Relaxed crystal structures

LiAlS2 (Pna21), relaxed in PBE:
{"group": "Pna2_1", "cell": {"a": 6.552, "b": 7.91, "c": 6.243}, "sites": [["Li", "4a", 0.0857, 0.6226, 0], ["Al", "4a", 0.0735, 0.1261, 0.0041], ["S", "4a", 0.0641, 0.1141, 0.3688], ["S", "4a", 0.0957, 0.6385, 0.3929]]}

NaAlS2 (Pna21), relaxed in PBE:
{"group": "Pna2_1", "cell": {"a": 6.616, "b": 8.875, "c": 6.431}, "sites": [["Na", "4a", 0.069, 0.6193, 0.99], ["Al", "4a", 0.0616, 0.1261, 0.0111], ["S", "4a", 0.0329, 0.0938, 0.361], ["S", "4a", 0.1077, 0.6609, 0.4212]]}

LiBe2AlS4 (Pmn21), relaxed in PBE:
{"group": "Pmn2_1", "cell": {"a": 7.247, "b": 6.32, "c": 5.945}, "sites": [["Be", "4b", 0.2497, 0.3401, 0.003], ["Li", "2a", 0, 0.1653, 0.5029], ["Al", "2a", 0, 0.8229, 0.0023], ["S", "4b", 0.255, 0.3536, 0.361], ["S", "2a", 0, 0.8039, 0.3859], ["S", "2a", 0, 0.1723, 0.9044]]}

LiAlSe2 (Pna21), relaxed in PBE:
{"group": "Pna2_1", "cell": {"a": 6.913, "b": 8.336, "c": 6.608}, "sites": [["Li", "4a", 0.0876, 0.6219, 0], ["Al", "4a", 0.0731, 0.126, 0.0033], ["Se", "4a", 0.0647, 0.1169, 0.3697], ["Se", "4a", 0.0943, 0.6361, 0.3894]]}

NaAlSe2 (I4/mcm), relaxed in PBE:
{"group": "I4/mcm", "cell": {"a": 7.702, "c": 6.379}, "sites": [["Na", "4a", 0, 0, 0.25], ["Al", "4b", 0, 0.5, 0.25], ["Se", "8h", 0.1685, 0.6685, 0]]}

LiAlS2 (P41212), relaxed in PBE:
{"group": "P4_12_12", "cell": {"a": 6.454, "c": 8.035}, "sites": [["Li", "4a", 0.825, 0.825, 0], ["Al", "4a", 0.1767, 0.1767, 0], ["S", "8b", 0.3235, 0.2931, 0.763]]}

LiMg2AlS4 (Pmn21), relaxed in PBE:
{"group": "Pmn2_1", "cell": {"a": 8.025, "b": 6.787, "c": 6.379}, "sites": [["Mg", "4b", 0.2474, 0.3267, 0.997], ["Li", "2a", 0, 0.1591, 0.4939], ["Al", "2a", 0, 0.8265, -0.0017], ["S", "4b", 0.2639, 0.3254, 0.3846], ["S", "2a", 0, 0.8243, 0.3547], ["S", "2a", 0, 0.1428, 0.88]]}
